Relaxed structures: SrSc4Ni5

Films of SrSc4Ni5 with (110) faces were cut to different thicknesses. Each has the bulk's composition, and bare surfaces. Indices refer to the conventional cell of the ordered crystal (P4/mmm). The in-plane lattice was held at the bulk's, and all atoms relaxed.

SrSc4Ni5 (P4/mmm), relaxed in PBEsol:
{"group": "P4/mmm", "cell": {"a": 3.197, "c": 16.095}, "sites": [["Ni", "1d", 0.5, 0.5, 0.5], ["Ni", "2h", 0.5, 0.5, 0.1373], ["Ni", "2h", 0.5, 0.5, 0.3149], ["Sc", "2g", 0, 0, 0.216], ["Sc", "2g", 0, 0, 0.4059], ["Sr", "1a", 0, 0, 0]]}

SrSc4Ni5 (P4/mmm), relaxed in r2SCAN+rVV10:
{"group": "P4/mmm", "cell": {"a": 3.209, "c": 16.219}, "sites": [["Ni", "1d", 0.5, 0.5, 0.5], ["Ni", "2h", 0.5, 0.5, 0.1377], ["Ni", "2h", 0.5, 0.5, 0.3153], ["Sc", "2g", 0, 0, 0.2162], ["Sc", "2g", 0, 0, 0.4061], ["Sr", "1a", 0, 0, 0]]}

The (110) surface of SrSc4Ni5 (P4/mmm), 4.5 Å film, relaxed in r2SCAN:
20
Lattice="16.2754 0 0 0 4.5576 0 0 0 15.2609" pbc="T T F"
Sr 0 2.279 6.074
Sc 3.545 2.279 6.42
Sc 12.731 2.279 6.42
Sc 6.604 2.279 6.468
Sc 9.672 2.279 6.468
Ni 5.06 0 6.857
Ni 8.138 0 6.857
Ni 11.215 0 6.857
Ni 2.136 0 6.993
Ni 14.14 0 6.993
Ni 2.136 2.279 8.268
Ni 14.14 2.279 8.268
Ni 5.06 2.279 8.404
Ni 8.138 2.279 8.403
Ni 11.215 2.279 8.404
Sc 3.545 0 8.841
Sc 6.604 0 8.793
Sc 9.672 0 8.793
Sc 12.731 0 8.841
Sr 0 0 9.187

The (110) surface of SrSc4Ni5 (P4/mmm), 4.5 Å film, relaxed in PBEsol:
20
Lattice="16.0953 0 0 0 4.5217 0 0 0 15.2609" pbc="T T F"
Sr 0 2.261 6.105
Sc 3.49 2.261 6.422
Sc 12.606 2.261 6.422
Sc 6.525 2.261 6.47
Sc 9.57 2.261 6.47
Ni 4.995 0 6.863
Ni 8.048 0 6.864
Ni 11.1 0 6.863
Ni 2.101 0 6.975
Ni 13.994 0 6.975
Ni 2.101 2.261 8.286
Ni 13.994 2.261 8.286
Ni 4.995 2.261 8.398
Ni 8.048 2.261 8.397
Ni 11.1 2.261 8.398
Sc 3.49 0 8.839
Sc 6.525 0 8.791
Sc 9.57 0 8.791
Sc 12.606 0 8.839
Sr 0 0 9.156

The (110) surface of SrSc4Ni5 (P4/mmm), 4.5 Å film, relaxed in r2SCAN+rVV10:
20
Lattice="16.2172 0 0 0 4.538 0 0 0 15.2609" pbc="T T F"
Sr 0 2.269 6.071
Sc 3.531 2.269 6.412
Sc 12.686 2.269 6.412
Sc 6.578 2.269 6.46
Sc 9.639 2.269 6.46
Ni 5.042 0 6.86
Ni 8.109 0 6.862
Ni 11.176 0 6.86
Ni 2.125 0 6.998
Ni 14.092 0 6.998
Ni 2.125 2.269 8.263
Ni 14.092 2.269 8.263
Ni 5.042 2.269 8.4
Ni 8.109 2.269 8.399
Ni 11.176 2.269 8.4
Sc 3.531 0 8.849
Sc 6.578 0 8.801
Sc 9.639 0 8.801
Sc 12.686 0 8.849
Sr 0 0 9.19

The (110) surface of SrSc4Ni5 (P4/mmm), 6.8 Å film, relaxed in r2SCAN:
30
Lattice="16.2754 0 0 0 4.5576 0 0 0 17.5217" pbc="T T F"
Sr 0 2.279 5.812
Sc 6.597 2.279 6.523
Sc 9.678 2.279 6.523
Ni 2.26 0 6.637
Ni 14.016 0 6.637
Sc 3.506 2.279 6.559
Sc 12.769 2.279 6.559
Ni 5.044 0 6.727
Ni 11.231 0 6.727
Ni 8.138 0 6.752
Sr 0 0 8.761
Sc 3.504 0 8.761
Sc 6.591 0 8.761
Sc 9.685 0 8.761
Sc 12.771 0 8.761
Ni 2.185 2.279 8.761
Ni 5.102 2.279 8.761
Ni 8.138 2.279 8.761
Ni 11.174 2.279 8.761
Ni 14.09 2.279 8.761
Ni 5.044 0 10.794
Ni 8.138 0 10.769
Ni 11.231 0 10.794
Ni 2.26 0 10.885
Ni 14.016 0 10.885
Sc 3.506 2.279 10.963
Sc 6.597 2.279 10.999
Sc 9.678 2.279 10.999
Sc 12.769 2.279 10.963
Sr 0 2.279 11.709

The (110) surface of SrSc4Ni5 (P4/mmm), 6.8 Å film, relaxed in PBEsol:
30
Lattice="16.0953 0 0 0 4.5217 0 0 0 17.5217" pbc="T T F"
Sr 0 2.261 5.867
Sc 6.518 2.261 6.541
Sc 9.577 2.261 6.541
Sc 3.456 2.261 6.572
Sc 12.639 2.261 6.572
Ni 2.203 0 6.658
Ni 4.986 0 6.737
Ni 11.109 0 6.737
Ni 13.892 0 6.658
Ni 8.048 0 6.763
Sr 0 0 8.761
Sc 3.454 0 8.761
Sc 6.513 0 8.761
Sc 9.583 0 8.761
Sc 12.641 0 8.761
Ni 2.14 2.261 8.761
Ni 5.031 2.261 8.761
Ni 8.048 2.261 8.761
Ni 11.064 2.261 8.761
Ni 13.955 2.261 8.761
Ni 4.986 0 10.785
Ni 8.048 0 10.759
Ni 11.109 0 10.785
Ni 2.203 0 10.864
Ni 13.892 0 10.864
Sc 3.456 2.261 10.95
Sc 6.518 2.261 10.981
Sc 9.577 2.261 10.981
Sc 12.639 2.261 10.95
Sr 0 2.261 11.655

The (110) surface of SrSc4Ni5 (P4/mmm), 6.8 Å film, relaxed in r2SCAN+rVV10:
30
Lattice="16.2172 0 0 0 4.538 0 0 0 17.5217" pbc="T T F"
Sr 0 2.269 5.82
Sc 6.572 2.269 6.519
Sc 9.645 2.269 6.519
Sc 3.491 2.269 6.555
Sc 12.726 2.269 6.555
Ni 2.237 0 6.652
Ni 5.028 0 6.732
Ni 11.189 0 6.732
Ni 13.98 0 6.652
Ni 8.109 0 6.756
Sr 0 0 8.761
Sc 3.492 0 8.761
Sc 6.567 0 8.761
Sc 9.65 0 8.761
Sc 12.725 0 8.761
Ni 2.174 2.269 8.761
Ni 5.081 2.269 8.761
Ni 8.109 2.269 8.761
Ni 11.136 2.269 8.761
Ni 14.044 2.269 8.761
Ni 5.028 0 10.789
Ni 8.109 0 10.765
Ni 11.189 0 10.789
Ni 2.237 0 10.87
Ni 13.98 0 10.87
Sc 3.491 2.269 10.966
Sc 6.572 2.269 11.003
Sc 9.645 2.269 11.003
Sc 12.726 2.269 10.966
Sr 0 2.269 11.702

The (110) surface of SrSc4Ni5 (P4/mmm), 9.0 Å film, relaxed in r2SCAN:
40
Lattice="16.2754 0 0 0 4.5576 0 0 0 19.7826" pbc="T T F"
Sr 0 2.279 5.769
Sc 3.531 2.279 6.485
Sc 6.596 2.279 6.527
Sc 9.679 2.279 6.527
Sc 12.745 2.279 6.485
Ni 2.279 0 6.7
Ni 13.997 0 6.7
Ni 5.055 0 6.81
Ni 8.138 0 6.831
Ni 11.22 0 6.81
Ni 2.159 2.279 8.513
Ni 14.117 2.279 8.513
Sr 0 0 8.619
Ni 8.138 2.279 8.647
Ni 5.071 2.279 8.664
Ni 11.204 2.279 8.664
Sc 3.467 0 8.836
Sc 6.582 0 8.814
Sc 9.693 0 8.814
Sc 12.808 0 8.836
Sc 3.467 2.279 10.947
Sc 12.808 2.279 10.947
Sc 6.582 2.279 10.969
Sc 9.693 2.279 10.969
Ni 5.071 0 11.119
Ni 8.138 0 11.135
Ni 11.204 0 11.119
Sr 0 2.279 11.164
Ni 2.159 0 11.27
Ni 14.117 0 11.27
Ni 5.055 2.279 12.972
Ni 8.138 2.279 12.951
Ni 11.22 2.279 12.972
Ni 2.279 2.279 13.083
Ni 13.997 2.279 13.083
Sc 3.531 0 13.298
Sc 6.596 0 13.255
Sc 9.679 0 13.255
Sc 12.745 0 13.298
Sr 0 0 14.013

The (110) surface of SrSc4Ni5 (P4/mmm), 9.0 Å film, relaxed in PBEsol:
40
Lattice="16.0953 0 0 0 4.5217 0 0 0 19.7826" pbc="T T F"
Sr 0 2.261 5.842
Sc 3.488 2.261 6.492
Sc 6.521 2.261 6.54
Sc 9.574 2.261 6.54
Sc 12.608 2.261 6.492
Ni 2.227 0 6.73
Ni 13.868 0 6.73
Ni 4.997 0 6.828
Ni 8.048 0 6.849
Ni 11.098 0 6.828
Ni 2.122 2.261 8.498
Ni 13.974 2.261 8.498
Sr 0 0 8.649
Ni 5.006 2.261 8.648
Ni 8.048 2.261 8.63
Ni 11.089 2.261 8.648
Sc 3.423 0 8.847
Sc 6.508 0 8.826
Sc 9.588 0 8.826
Sc 12.672 0 8.847
Sc 3.423 2.261 10.936
Sc 12.672 2.261 10.936
Sc 6.508 2.261 10.957
Sc 9.588 2.261 10.957
Ni 5.006 0 11.134
Ni 11.089 0 11.134
Sr 0 2.261 11.133
Ni 8.048 0 11.153
Ni 2.122 0 11.285
Ni 13.974 0 11.285
Ni 8.048 2.261 12.934
Ni 4.997 2.261 12.955
Ni 11.098 2.261 12.955
Ni 2.227 2.261 13.053
Ni 13.868 2.261 13.053
Sc 6.521 0 13.243
Sc 9.574 0 13.243
Sc 3.488 0 13.291
Sc 12.608 0 13.291
Sr 0 0 13.94

The (110) surface of SrSc4Ni5 (P4/mmm), 9.0 Å film, relaxed in r2SCAN+rVV10:
40
Lattice="16.2172 0 0 0 4.538 0 0 0 19.7826" pbc="T T F"
Sr 0 2.269 5.786
Sc 3.515 2.269 6.485
Sc 6.572 2.269 6.525
Sc 9.645 2.269 6.525
Sc 12.702 2.269 6.485
Ni 2.259 0 6.716
Ni 13.958 0 6.716
Ni 5.036 0 6.819
Ni 8.109 0 6.838
Ni 11.181 0 6.819
Ni 2.145 2.269 8.518
Ni 14.072 2.269 8.518
Sr 0 0 8.634
Ni 5.052 2.269 8.665
Ni 8.109 2.269 8.65
Ni 11.165 2.269 8.665
Sc 3.453 0 8.842
Sc 6.559 0 8.819
Sc 9.659 0 8.819
Sc 12.764 0 8.842
Sc 3.453 2.269 10.941
Sc 12.764 2.269 10.941
Sc 6.559 2.269 10.963
Sc 9.659 2.269 10.963
Ni 5.052 0 11.118
Ni 8.109 0 11.132
Ni 11.165 0 11.118
Sr 0 2.269 11.148
Ni 2.145 0 11.264
Ni 14.072 0 11.264
Ni 8.109 2.269 12.944
Ni 5.036 2.269 12.963
Ni 11.181 2.269 12.963
Ni 2.259 2.269 13.066
Ni 13.958 2.269 13.066
Sc 3.515 0 13.298
Sc 6.572 0 13.257
Sc 9.645 0 13.257
Sc 12.702 0 13.298
Sr 0 0 13.997
